Relaxed structures from a DFT study of an O vacancy near the interface of amorphous ZrO2 on amorphous SiO2

They can include metastable forms and reference structures, such as a clean host or a free molecule. Learned potentials proposed many of the starting structures, and made any amorphous part.

A reaction's end (H2O149Si35Zr40, charge +2), relaxed in r2SCAN:
226
Lattice="11 0 0 0 11 0 0 0 24.5741" pbc="T T T"
Si 7.976 2.325 0.21
O 7.069 3.718 0.216
Zr 3.255 10.713 0.273
O 0.668 8.615 0.389
O 1.206 3.234 0.527
Zr 4.343 7.553 0.878
O 7.019 1.228 0.988
O 9.312 2.757 1.053
Zr 10.688 4.668 1.063
O 8.821 5.787 1.131
O 6.261 7.999 1.22
Zr 10.745 10.236 1.224
O 1.546 0.212 1.321
O 9.012 8.657 1.391
Zr 7.254 10.03 1.51
O 3.969 0.787 1.919
O 9.067 0.103 2.034
O 3.333 9.174 1.997
Zr 2.252 2.093 2.066
O 0.578 5.978 2.309
O 4.193 3.249 2.445
O 3.446 6.631 2.472
Zr 7.801 4.925 2.653
Zr 5.681 1.88 2.777
O 0.265 1.682 3.023
O 7.404 2.959 3.043
O 0.211 9.063 2.959
O 5.85 10.747 3.021
Zr 9.294 1.899 3.115
O 9.755 4.187 3.107
Zr 1.744 7.68 3.271
O 7.571 9.079 3.343
O 1.769 3.661 3.373
O 5.902 5.323 3.469
Zr 9.388 8.209 3.484
Zr 3.835 4.919 3.592
Zr 3.724 10.414 3.607
O 2.613 1.047 4.007
O 8.221 6.449 3.952
Zr 0.275 5.066 4.312
O 8.25 0.552 4.449
O 2.174 6.002 4.616
O 10.937 7.149 4.598
O 2.787 8.745 4.62
O 5.417 1.692 4.779
Zr 6.77 10.036 4.916
Zr 1.145 2.096 4.993
O 9.945 2.402 5.224
O 4.753 10.14 5.332
O 3.805 3.836 5.354
Zr 6.589 6.162 5.363
O 9.185 8.929 5.438
O 0.311 0.231 5.591
O 4.51 6.277 5.602
O 6.235 8.158 5.6
O 1.18 3.937 5.839
O 7.179 4.307 5.851
O 9.953 5.282 5.884
Zr 9.297 0.426 6.153
Zr 4.259 8.32 6.301
Zr 4.463 2.228 6.447
Zr 9.95 7.303 6.503
Zr 8.868 3.698 6.565
Zr 2.741 5.231 6.563
O 2.371 1.554 6.744
O 7.44 10.549 6.827
O 8.033 6.68 7.08
O 8.381 1.843 7.253
O 0.359 8.587 7.267
Zr 1.229 10.631 7.258
O 2.776 9.432 7.461
O 4.705 0.544 7.714
O 0.962 5.916 7.66
O 3.302 6.88 7.747
O 5.881 2.717 7.964
O 3.436 3.8 7.958
O 10.319 10.951 8.02
O 5.077 8.757 8.143
Zr 6.766 0.81 8.229
O 0.399 3.031 8.342
O 9.112 4.334 8.487
O 5.738 5.725 8.486
Zr 1.61 7.724 8.646
Zr 2.18 2.394 8.863
Zr 7.78 6.04 9.025
O 2 0.378 9.088
Zr 0.031 4.789 9.212
O 9.814 6.756 9.173
Zr 3.966 10.304 9.185
Zr 5.128 4.009 9.508
Zr 4.787 7.279 9.56
O 8.258 0.983 9.715
O 6.031 10.569 9.736
O 3.083 8.497 9.853
O 7.163 4.256 10.026
O 6.847 7.578 9.953
O 0.397 9.1 9.997
Zr 10.1 10.755 9.981
O 3.901 2.271 10.063
O 1.096 6.386 10.261
O 3.886 5.599 10.476
Zr 8.51 2.831 10.574
O 1.569 3.758 10.571
O 9.004 9.234 10.784
O 10.457 1.385 11.032
O 10.043 4.049 11.016
Zr 10.411 7.583 10.978
Zr 6.989 9.394 11.091
O 5.004 8.532 11.401
O 3.958 10.891 11.44
O 5.388 3.514 11.535
O 8.747 6.529 11.675
Zr 2.342 5.525 11.913
Zr 4.053 2.004 12.077
Zr 0.377 2.837 12.085
H 6.076 3.84 12.123
O 7.337 10.887 12.318
O 7.888 2.436 12.386
Si 4.151 9.558 12.357
H 3.194 3.825 12.508
O 2.071 1.585 12.599
O 0.689 6.971 12.591
O 7.172 8.152 13.009
O 2.756 9.107 13.023
Si 7.118 1.226 13.189
Si 8.314 6.969 13.155
O 5.533 1.576 13.288
O 0.913 4.406 13.353
O 3.375 6.313 13.412
O 5.192 9.767 13.607
O 9.602 7.763 13.778
O 0.107 2.104 14.002
Si 1.497 1.319 14.142
O 7.73 5.829 14.119
Si 0.116 7.233 14.108
Si 6.227 8.719 14.274
O 1.248 10.772 14.382
Si 2.078 9.406 14.474
O 7.726 0.997 14.668
O 9.48 4.033 14.676
Si 4.297 6.246 14.733
Si 0.07 4.39 14.805
O 4.918 4.74 14.811
O 5.452 7.404 14.758
O 0.974 8.332 14.859
O 2.671 1.885 15.085
O 0.096 5.99 15.091
Si 8.245 4.851 15.326
O 7.259 9.443 15.279
O 3.195 9.45 15.615
Si 7.872 10.88 15.814
O 7.078 3.867 15.858
Si 5.479 3.922 16.111
O 0.607 3.771 16.183
O 3.531 6.471 16.153
O 4.895 2.423 16.259
O 9.405 10.85 16.345
Si 3.397 1.908 16.55
O 8.704 5.778 16.567
O 7.045 0.256 17.147
O 0.454 1.297 17.133
Si 3.502 9.899 17.131
O 3.283 0.48 17.257
Si 0.956 2.83 17.446
O 4.963 4.695 17.448
O 5.051 9.666 17.396
O 2.567 2.888 17.533
Si 10.105 0.535 17.644
Si 4.273 6.163 17.572
O 5.524 7.144 17.83
Si 8.932 5.719 18.164
O 2.654 9.045 18.189
Si 6.306 10.27 18.174
O 9.23 1.674 18.424
O 10.296 6.479 18.572
O 7.171 8.975 18.638
O 8.852 4.201 18.677
O 0.276 3.268 18.849
O 3.215 6.462 18.756
O 10.361 10.408 18.775
O 7.777 6.451 18.974
Si 6.593 7.496 18.977
Si 9.719 2.987 19.249
Si 2.672 7.896 19.329
O 5.948 0.107 19.504
O 1.186 7.727 19.837
Si 10.693 7.189 19.968
Si 9.826 10.09 20.275
O 9.795 8.479 20.399
O 5.964 7.354 20.456
O 3.591 8.382 20.59
O 8.353 10.677 20.602
Si 6.905 0.373 20.774
O 9.512 2.823 20.859
O 7.062 1.963 20.975
O 10.579 6.082 21.163
O 10.841 10.818 21.324
Si 4.702 7.547 21.429
Si 8.197 2.753 21.808
O 3.999 6.168 21.904
O 6.149 10.789 22.08
O 7.688 4.229 22.232
O 0.975 1.82 22.749
Si 10.764 6.523 22.711
O 1.11 7.482 22.665
O 5.312 8.367 22.716
Si 0.387 0.291 22.758
O 2.579 4.037 22.94
O 5.164 4.11 23.03
Si 3.85 5.063 23.092
O 1.684 10.253 23.106
O 8.38 1.976 23.246
O 9.487 7.383 23.182
Si 6.066 9.708 23.244
Si 6.65 4.578 23.431
Si 1.568 8.648 23.649
Si 1.947 2.74 23.68
O 10.93 5.325 23.792
O 6.728 6.125 23.799
O 7.503 9.403 23.947
O 10.385 0.028 23.976
O 3.126 8.619 24.107
O 3.056 1.738 24.334
O 3.84 5.88 24.486
Zr 8.089 7.41 24.518
O 5.251 10.26 24.554

A reaction's end (H2O149Si35Zr40, charge +2), relaxed in r2SCAN:
226
Lattice="11 0 0 0 11 0 0 0 24.5741" pbc="T T T"
Si 7.931 2.256 0.222
O 7.017 3.646 0.25
Zr 3.241 10.677 0.223
O 0.623 8.596 0.406
O 1.169 3.193 0.498
Zr 4.288 7.496 0.876
O 6.977 1.152 0.985
O 9.268 2.687 1.055
Zr 10.642 4.595 1.064
O 8.783 5.705 1.115
O 6.203 7.967 1.221
O 1.537 0.167 1.27
Zr 10.729 10.227 1.269
O 8.949 8.579 1.418
Zr 7.194 9.959 1.526
O 3.951 0.749 1.863
Zr 2.217 2.043 2.024
O 3.324 9.13 1.966
O 9 0.017 2.058
O 0.53 5.901 2.317
O 4.115 3.216 2.469
O 3.373 6.566 2.47
Zr 7.757 4.848 2.636
Zr 5.608 1.83 2.728
O 0.167 1.551 2.953
O 7.338 2.887 3.019
O 0.168 9.004 2.971
O 5.79 10.679 3.017
Zr 9.211 1.814 3.118
O 9.696 4.114 3.113
Zr 1.664 7.588 3.278
O 1.641 3.553 3.37
O 5.853 5.292 3.406
O 7.509 9.046 3.384
Zr 9.318 8.178 3.495
Zr 3.804 4.901 3.643
Zr 3.694 10.353 3.572
O 2.51 0.942 3.868
O 8.18 6.411 3.905
Zr 0.224 4.972 4.314
O 8.175 0.496 4.487
O 2.106 5.908 4.648
O 10.874 7.079 4.594
O 2.758 8.655 4.591
O 5.292 1.583 4.702
Zr 1.06 1.97 4.916
Zr 6.685 10.009 4.961
O 9.871 2.323 5.204
Zr 6.555 6.117 5.301
O 3.704 3.734 5.377
O 4.661 10.084 5.361
O 0.204 0.116 5.533
O 4.477 6.158 5.531
O 9.132 8.884 5.466
O 6.151 8.098 5.567
O 7.185 4.235 5.651
O 1.085 3.806 5.849
O 9.917 5.2 5.908
Zr 9.23 0.326 6.183
Zr 4.179 8.177 6.235
Zr 4.309 2.058 6.367
O 2.343 1.306 6.469
Zr 8.792 3.626 6.486
Zr 9.938 7.249 6.483
Zr 2.61 5.013 6.642
O 7.375 10.526 6.877
O 7.973 6.593 6.982
O 0.308 8.573 7.221
Zr 1.264 10.648 7.181
O 8.342 1.802 7.279
O 2.737 9.328 7.442
O 5.832 2.755 7.661
O 0.809 5.916 7.654
O 3.204 6.755 7.696
O 4.74 0.525 7.789
O 10.424 0.034 8.026
O 3.28 3.604 8.044
O 5.014 8.597 8.101
Zr 6.75 0.873 8.326
O 5.633 5.669 8.38
O 0.54 3.148 8.465
O 8.928 4.198 8.526
Zr 1.568 7.703 8.566
Zr 7.673 6.039 8.921
O 2.154 0.361 9.023
Zr 3.989 10.134 9.072
O 9.679 6.753 9.158
Zr 5.115 3.8 9.255
Zr 10.902 4.815 9.258
Zr 1.967 2.326 9.546
Zr 4.715 7.131 9.571
O 8.543 1.02 9.71
O 6.11 10.377 9.669
O 6.854 7.578 9.872
O 3.065 8.376 9.855
O 0.385 9.11 9.904
Zr 10.272 10.908 9.987
O 6.246 2.137 10.147
O 6.937 4.517 10.179
O 0.989 6.417 10.246
Zr 8.229 2.975 10.347
O 3.835 2.588 10.365
O 3.736 5.56 10.554
O 0.306 1.464 10.789
O 1.353 3.877 10.943
O 9.789 4.135 10.946
Zr 10.343 7.659 10.905
O 9.073 9.408 10.922
Zr 7.043 9.298 11.05
O 3.999 10.651 11.339
O 5.079 8.325 11.412
Zr 4.906 1.516 11.776
O 8.768 6.683 11.787
Zr 2.155 5.59 11.893
O 6.964 0.105 12.137
H 5.575 5.698 12.21
O 8.776 2.13 12.308
Zr 10.87 2.898 12.279
Si 4.17 9.331 12.297
H 6.009 5.249 12.609
O 0.557 7.045 12.599
O 3.241 1.948 12.782
O 6.235 2.32 13.042
O 2.852 8.716 12.98
Si 7.525 1.332 13.065
O 7.17 8.201 13.079
Si 8.302 7.01 13.275
O 0.888 4.345 13.463
O 3.276 6.029 13.483
O 0.639 1.692 13.602
O 5.136 9.748 13.577
Si 2.204 1.484 13.927
Si 0.09 7.426 14.135
O 9.512 7.761 14.051
O 2.358 10.911 14.132
O 7.736 5.796 14.167
Si 6.144 8.691 14.302
Si 2.287 9.358 14.388
O 7.936 0.832 14.535
O 0.809 8.775 14.604
O 9.633 4.119 14.674
Si 4.268 6.106 14.75
O 5.348 7.353 14.686
Si 0.201 4.606 14.947
O 5.003 4.663 14.888
O 0.347 6.206 15.148
O 2.624 2.268 15.257
Si 8.297 4.818 15.348
O 7.165 9.412 15.325
O 3.157 9.069 15.699
Si 7.895 10.818 15.795
O 7.173 3.793 15.901
Si 5.561 3.866 16.192
O 3.521 6.318 16.18
O 0.64 3.894 16.309
O 4.934 2.385 16.425
O 9.4 10.775 16.394
Si 3.387 1.939 16.639
O 8.808 5.727 16.573
O 3.167 0.396 17.017
O 7.027 0.308 17.063
O 0.385 1.35 17.12
Si 3.467 9.823 17.099
O 5.033 9.731 17.345
Si 0.95 2.839 17.515
O 5.082 4.695 17.519
Si 4.303 6.127 17.594
Si 10.085 0.537 17.667
O 2.555 2.801 17.736
O 5.498 7.196 17.779
Si 6.293 10.325 18.112
Si 8.936 5.702 18.186
O 2.682 9.06 18.269
O 9.177 1.662 18.436
O 10.305 6.44 18.597
O 7.156 9.022 18.57
O 8.796 4.199 18.732
O 3.251 6.448 18.78
O 10.387 10.428 18.801
O 0.221 3.256 18.901
O 7.762 6.498 18.892
Si 6.579 7.544 18.923
Si 9.663 2.969 19.279
O 5.941 0.148 19.449
Si 2.684 7.871 19.367
O 1.192 7.681 19.85
Si 10.695 7.16 19.99
Si 9.811 10.071 20.278
O 5.96 7.388 20.406
O 9.79 8.457 20.381
O 3.574 8.344 20.648
O 8.327 10.653 20.564
Si 6.879 0.341 20.75
O 9.456 2.789 20.885
O 7.011 1.926 21
O 10.551 6.051 21.175
Si 4.717 7.498 21.425
O 10.789 10.784 21.358
Si 8.143 2.714 21.834
O 4.048 6.089 21.863
O 6.122 10.687 22.019
O 7.634 4.185 22.271
O 0.925 1.785 22.739
Si 10.719 6.478 22.73
O 1.058 7.447 22.686
O 5.321 8.283 22.732
Si 0.341 0.257 22.787
O 2.534 4.003 22.895
O 5.112 4.038 23.074
Si 3.814 5.015 23.07
O 1.64 10.216 23.107
O 9.428 7.324 23.185
Si 6.059 9.649 23.226
O 8.33 1.918 23.256
Si 6.594 4.517 23.474
Si 1.911 2.709 23.65
Si 1.521 8.615 23.665
O 10.89 5.275 23.801
O 6.661 6.06 23.858
O 7.485 9.351 23.948
O 10.348 0.001 24.013
O 3.089 8.578 24.092
O 3.028 1.71 24.293
O 3.758 5.851 24.449
Zr 8.045 7.353 24.536
O 5.229 10.232 24.507

A reaction's end (H2O149Si35Zr40, charge +2), relaxed in r2SCAN:
226
Lattice="11 0 0 0 11 0 0 0 24.5741" pbc="T T T"
O 7.037 3.702 0.104
Zr 8.047 7.373 0.074
Si 8.008 2.389 0.194
Zr 3.277 10.762 0.245
O 0.763 8.684 0.501
O 1.212 3.3 0.56
Zr 4.336 7.577 0.91
O 7.051 1.264 0.953
O 9.316 2.822 1.094
Zr 10.63 4.671 1.157
O 6.248 8.008 1.241
O 1.59 0.281 1.315
Zr 10.781 10.333 1.28
O 9.033 8.736 1.393
O 8.729 5.872 1.471
Zr 7.253 10.078 1.481
O 3.976 0.863 1.896
O 9.056 0.144 2.04
O 3.336 9.224 1.974
Zr 2.256 2.151 2.073
O 0.639 5.944 2.338
O 4.2 3.348 2.502
O 3.447 6.671 2.516
Zr 5.69 1.943 2.697
O 0.236 1.628 3.007
O 7.393 3.03 3.009
O 0.212 9.143 2.998
O 5.82 10.773 2.97
Zr 9.267 1.926 3.129
Zr 7.868 5.015 3.137
O 9.817 4.182 3.255
Zr 1.684 7.696 3.252
O 7.52 9.109 3.316
Zr 9.343 8.287 3.417
O 1.709 3.622 3.451
Zr 3.719 10.46 3.559
Zr 3.913 5.017 3.685
O 5.929 5.461 3.669
O 2.604 1.066 3.99
O 8.315 6.643 4.345
O 8.167 0.611 4.407
Zr 0.364 5.059 4.392
O 10.913 7.161 4.493
O 2.743 8.779 4.612
O 5.417 1.688 4.674
O 2.192 6.018 4.695
Zr 6.695 10.097 4.883
Zr 1.127 2.039 4.997
O 9.976 2.364 5.242
O 4.686 10.215 5.331
O 3.886 3.853 5.418
O 9.198 9.114 5.352
O 7.58 4.394 5.535
O 0.28 0.184 5.635
O 6.145 8.184 5.55
Zr 6.533 6.193 5.695
O 4.47 6.289 5.672
O 1.254 3.885 5.909
Zr 9.216 0.383 6.109
O 10.159 5.34 6.111
Zr 4.15 8.363 6.243
Zr 4.461 2.136 6.347
Zr 9.815 7.362 6.303
Zr 9.036 3.655 6.643
O 2.397 1.556 6.699
Zr 2.778 5.164 6.667
O 7.279 10.661 6.788
O 8.028 6.78 7.135
O 0.475 8.146 7.188
Zr 0.937 10.208 7.211
O 8.407 1.835 7.261
O 2.812 9.601 7.523
O 5.923 2.821 7.705
O 3.249 6.961 7.669
O 4.807 0.58 7.776
O 9.914 10.392 7.82
O 3.416 3.648 8.04
O 10.994 3.047 8.146
O 1.238 5.537 8.105
O 5.111 8.71 8.093
O 5.817 5.712 8.219
Zr 6.819 0.917 8.322
Zr 1.767 2.313 8.548
O 8.817 4.258 8.612
O 1.038 0.443 8.814
Zr 1.621 7.464 8.833
H 4.12 1.463 8.948
Zr 7.811 6.058 9.049
Zr 4.061 10.168 9.148
Zr 5.154 3.976 9.318
O 9.829 6.558 9.344
Zr 10.825 4.676 9.367
Zr 4.878 7.244 9.497
O 3.438 1.382 9.666
O 8.407 1.131 9.764
O 0.425 8.969 9.775
O 6.106 10.442 9.753
Zr 10.165 10.771 9.823
O 6.909 7.578 9.95
O 3.159 8.385 9.858
O 3.887 5.569 10.186
O 5.884 2.249 10.307
O 6.887 4.617 10.311
O 1.428 3.567 10.432
O 1.093 6.275 10.611
Zr 8.018 2.924 10.715
O 9.072 9.293 10.804
O 9.854 3.776 11.044
Zr 10.418 7.678 11.079
O 10.875 0.975 11.181
H 3.958 3.577 11.223
Zr 7.067 9.34 11.173
O 5.094 8.33 11.433
O 3.879 10.594 11.443
Zr 4.295 1.636 11.686
Zr 2.491 5.117 11.662
O 8.924 6.656 12.03
Zr 0.25 2.644 12.078
O 7.321 10.908 12.325
Si 4.173 9.284 12.383
O 2.436 1.986 12.514
O 7.969 2.417 12.599
O 0.406 7.758 12.752
O 5.531 1.644 13.16
O 1.012 4.393 13.184
O 3.492 5.883 13.181
O 7.247 8.209 13.168
O 2.918 8.665 13.177
Si 7.105 1.203 13.254
Si 8.377 7.043 13.483
O 5.21 9.743 13.572
O 0.352 1.866 13.918
Si 1.901 1.458 14.007
O 2.107 10.888 14.09
O 7.701 5.846 14.32
Si 0.066 7.606 14.32
Si 6.156 8.675 14.343
O 9.659 4.184 14.447
O 9.459 7.79 14.438
Si 2.317 9.369 14.533
Si 4.323 6.035 14.571
O 5.345 7.314 14.589
Si 0.242 4.602 14.661
O 7.533 0.903 14.768
O 5.067 4.605 14.781
O 0.453 6.176 14.93
O 2.81 2.212 15.077
O 0.931 8.744 15.058
Si 8.397 4.765 15.324
O 7.041 9.391 15.487
O 3.385 9.285 15.733
O 7.223 3.797 15.912
O 3.464 6.285 15.935
O 0.702 3.862 16.011
Si 7.697 10.838 15.959
Si 5.608 3.905 16.155
O 4.955 2.447 16.46
O 9.242 10.871 16.456
Si 3.401 2.009 16.575
O 9.111 5.473 16.581
O 3.078 0.51 17.044
O 0.316 1.427 17.056
Si 3.365 9.943 17.214
O 6.864 0.294 17.255
Si 0.899 2.941 17.327
O 5.075 4.827 17.395
Si 4.197 6.205 17.396
O 2.505 2.926 17.566
O 5.302 7.362 17.645
Si 10.02 0.643 17.664
O 4.788 9.863 17.882
Si 8.922 5.722 18.162
O 2.377 9.087 18.157
O 9.156 1.797 18.442
O 7.603 6.552 18.407
Si 6.181 10.391 18.391
O 3.084 6.483 18.539
O 0.162 3.471 18.673
O 10.189 6.555 18.692
O 7.022 9.05 18.741
Si 6.437 7.538 18.79
O 10.367 10.557 18.814
O 8.709 4.332 18.945
Si 2.592 7.885 19.234
Si 9.686 3.101 19.262
O 5.969 0.275 19.704
O 1.199 7.624 19.938
Si 10.662 7.23 20.07
O 5.905 7.144 20.274
Si 9.868 10.189 20.314
O 3.633 8.377 20.393
O 9.844 8.581 20.447
O 8.399 10.761 20.666
Si 6.996 0.518 20.906
O 9.664 2.877 20.882
O 7.191 2.104 21.03
O 10.481 6.149 21.278
Si 4.714 7.561 21.287
O 10.903 10.892 21.353
Si 8.354 2.865 21.842
O 3.945 6.277 21.906
O 7.807 4.334 22.233
O 6.284 10.988 22.254
O 5.379 8.497 22.463
Si 0.417 0.341 22.801
O 0.992 1.873 22.799
Si 10.688 6.584 22.822
O 1.064 7.498 22.774
O 5.189 4.206 22.893
O 2.583 4.113 22.962
Si 3.868 5.137 23.065
O 1.707 10.285 23.15
Si 6.1 9.737 23.22
O 8.548 2.065 23.263
O 9.451 7.477 23.308
Si 6.674 4.619 23.364
Si 1.963 2.814 23.709
Si 1.591 8.672 23.711
O 6.741 6.159 23.777
O 10.791 5.367 23.902
O 10.411 0.051 24.009
O 7.49 9.359 23.977
O 3.174 8.629 24.077
O 3.082 1.812 24.343
O 3.898 5.907 24.488
O 5.252 10.235 24.543

A reaction's end (H2O149Si35Zr40, charge +2), relaxed in r2SCAN:
226
Lattice="11 0 0 0 11 0 0 0 24.5741" pbc="T T T"
Zr 7.995 7.38 0.03
Si 7.946 2.396 0.131
O 6.971 3.704 0.056
Zr 3.224 10.803 0.186
O 0.641 8.725 0.426
O 1.141 3.298 0.53
O 7.003 1.279 0.915
Zr 4.283 7.619 0.869
O 9.266 2.827 1.007
Zr 10.582 4.7 1.113
O 1.557 0.305 1.25
O 6.202 8.027 1.192
Zr 10.736 10.378 1.24
O 8.99 8.753 1.344
O 8.685 5.902 1.435
Zr 7.223 10.096 1.451
O 3.949 0.891 1.832
O 9.008 0.167 2.008
Zr 2.228 2.172 2.022
O 3.273 9.239 1.962
O 0.631 5.947 2.282
O 4.182 3.387 2.455
O 3.446 6.717 2.509
Zr 5.667 1.976 2.619
O 0.204 1.653 2.932
O 0.199 9.179 2.936
O 5.799 10.79 2.925
O 7.363 3.071 2.959
Zr 9.24 1.966 3.068
Zr 7.843 5.062 3.129
O 9.796 4.202 3.185
Zr 1.696 7.754 3.24
O 7.5 9.123 3.283
O 1.688 3.622 3.427
Zr 9.337 8.311 3.359
Zr 3.712 10.485 3.521
Zr 3.933 5.054 3.662
O 5.921 5.514 3.671
O 2.578 1.079 3.907
Zr 0.373 5.078 4.316
O 8.341 6.68 4.315
O 8.155 0.66 4.373
O 10.943 7.199 4.418
O 5.413 1.692 4.598
O 2.696 8.837 4.622
O 2.196 6.022 4.676
Zr 6.702 10.126 4.837
Zr 1.125 2.077 4.933
O 9.977 2.421 5.184
O 9.223 9.154 5.29
O 4.692 10.218 5.286
O 3.888 3.868 5.371
O 0.263 0.233 5.515
O 7.564 4.436 5.486
O 6.181 8.215 5.554
O 4.457 6.337 5.665
Zr 6.533 6.233 5.755
O 1.234 3.875 5.918
O 10.169 5.37 5.978
Zr 9.234 0.442 6.061
Zr 9.853 7.4 6.219
Zr 4.519 2.14 6.289
Zr 4.19 8.396 6.272
O 2.441 1.48 6.586
Zr 9.035 3.728 6.562
Zr 2.775 5.181 6.637
O 7.318 10.709 6.744
O 8.118 6.851 7.095
O 0.479 8.217 7.143
Zr 0.975 10.245 7.062
O 8.517 1.883 7.276
O 2.791 9.526 7.541
O 6.036 2.788 7.574
O 4.829 0.581 7.704
O 3.349 6.915 7.749
O 9.979 10.452 7.765
O 3.507 3.658 7.954
O 1.228 5.652 8.048
O 5.978 5.743 8.033
O 5.13 8.769 8.069
Zr 6.847 0.934 8.261
Zr 2.062 2.156 8.485
O 9.121 4.43 8.463
O 0.334 3.027 8.576
O 1.132 0.353 8.723
Zr 1.683 7.609 8.762
Zr 7.931 6.124 9.012
Zr 5.298 4.055 9.144
Zr 4.085 10.305 9.123
Zr 0.01 4.762 9.447
O 9.903 6.709 9.374
Zr 4.874 7.251 9.491
O 6.128 10.515 9.736
O 8.402 1.151 9.77
O 3.381 1.392 9.794
Zr 10.272 10.845 9.768
O 6.929 7.619 9.874
O 3.217 8.443 9.871
O 0.464 9.057 9.853
O 7.101 4.598 10.121
O 4.231 5.44 10.182
O 5.813 2.439 10.394
O 1.144 6.522 10.51
Zr 8.059 2.894 10.774
O 9.126 9.366 10.795
O 1.496 4.026 10.973
Zr 10.435 7.737 11.037
O 10.972 1.098 11.11
O 9.864 3.795 11.092
Zr 7.099 9.358 11.1
O 5.147 8.327 11.431
O 3.993 10.613 11.47
Zr 4.254 1.639 11.647
O 8.873 6.644 11.846
Zr 0.319 2.717 12.128
H 4.569 4.045 12.069
Zr 1.955 5.625 12.222
Si 4.216 9.272 12.365
O 7.307 10.82 12.393
O 2.475 2.055 12.6
O 7.911 2.372 12.643
H 4.647 3.77 12.767
O 0.524 7.056 12.824
O 2.835 8.704 13.002
O 7.193 8.106 13.104
O 5.482 1.517 13.17
Si 7.057 1.142 13.287
Si 8.322 6.931 13.316
O 3.413 6.037 13.497
O 0.901 4.434 13.567
O 5.156 9.624 13.662
O 0.367 1.869 13.957
Si 1.918 1.48 14.059
O 7.724 5.686 14.142
O 2.145 10.906 14.091
O 9.458 7.688 14.208
Si 0.033 7.415 14.362
Si 6.211 8.611 14.351
Si 2.248 9.353 14.397
O 7.513 0.9 14.808
Si 4.348 6.07 14.817
O 5.464 7.259 14.793
O 0.796 8.76 14.757
O 9.634 4.154 14.934
O 5.009 4.587 14.945
Si 0.196 4.582 15.068
O 2.791 2.185 15.191
O 0.349 6.185 15.339
O 7.19 9.342 15.4
Si 8.272 4.871 15.451
O 3.224 9.085 15.635
Si 7.8 10.783 15.921
O 7.18 3.837 16.045
O 3.557 6.304 16.216
O 0.791 3.838 16.347
Si 5.573 3.817 16.277
O 9.368 10.84 16.341
O 5.029 2.302 16.455
Si 3.485 1.856 16.618
O 8.648 5.94 16.611
O 3.246 0.322 16.989
O 0.447 1.291 17.113
Si 3.472 9.745 17.089
O 7.041 0.121 17.296
Si 1.045 2.76 17.537
O 4.996 9.555 17.497
Si 10.087 0.546 17.624
O 4.978 4.589 17.584
O 2.649 2.694 17.724
Si 4.286 6.061 17.654
O 5.554 7.029 17.881
Si 8.959 5.787 18.195
O 2.547 8.995 18.164
Si 6.238 10.161 18.295
O 9.222 1.699 18.388
O 8.996 4.23 18.55
O 10.301 6.583 18.598
O 3.205 6.435 18.794
O 7.095 8.882 18.802
O 10.33 10.426 18.766
O 0.341 3.176 18.932
O 7.798 6.382 19.105
Si 6.568 7.378 19.084
Si 9.749 2.993 19.221
Si 2.653 7.881 19.335
O 5.846 0.05 19.578
O 1.206 7.697 19.943
Si 10.683 7.237 20.029
Si 9.792 10.146 20.273
O 9.809 8.542 20.444
O 5.895 7.168 20.53
O 3.636 8.45 20.508
O 8.303 10.704 20.571
Si 6.86 0.398 20.784
O 9.467 2.879 20.813
O 7.021 1.991 20.913
O 10.489 6.13 21.211
O 10.781 10.921 21.306
Si 4.636 7.574 21.437
Si 8.146 2.801 21.745
O 3.798 6.293 21.942
O 7.589 4.269 22.116
O 6.151 10.87 22.135
Si 0.323 0.366 22.749
O 0.899 1.898 22.74
O 0.998 7.523 22.731
O 5.268 8.429 22.68
Si 10.636 6.585 22.763
O 2.456 4.144 22.942
O 5.054 4.215 22.923
Si 3.74 5.149 23.094
O 1.618 10.314 23.077
O 8.388 2.034 23.175
O 9.369 7.45 23.226
Si 6.04 9.737 23.244
Si 6.563 4.612 23.328
Si 1.865 2.824 23.667
O 6.694 6.147 23.74
Si 1.499 8.715 23.662
O 10.742 5.378 23.848
O 7.46 9.399 23.949
O 10.332 0.099 23.972
O 3.074 8.685 24.068
O 3.016 1.836 24.267
O 3.788 5.927 24.509
O 5.216 10.291 24.55
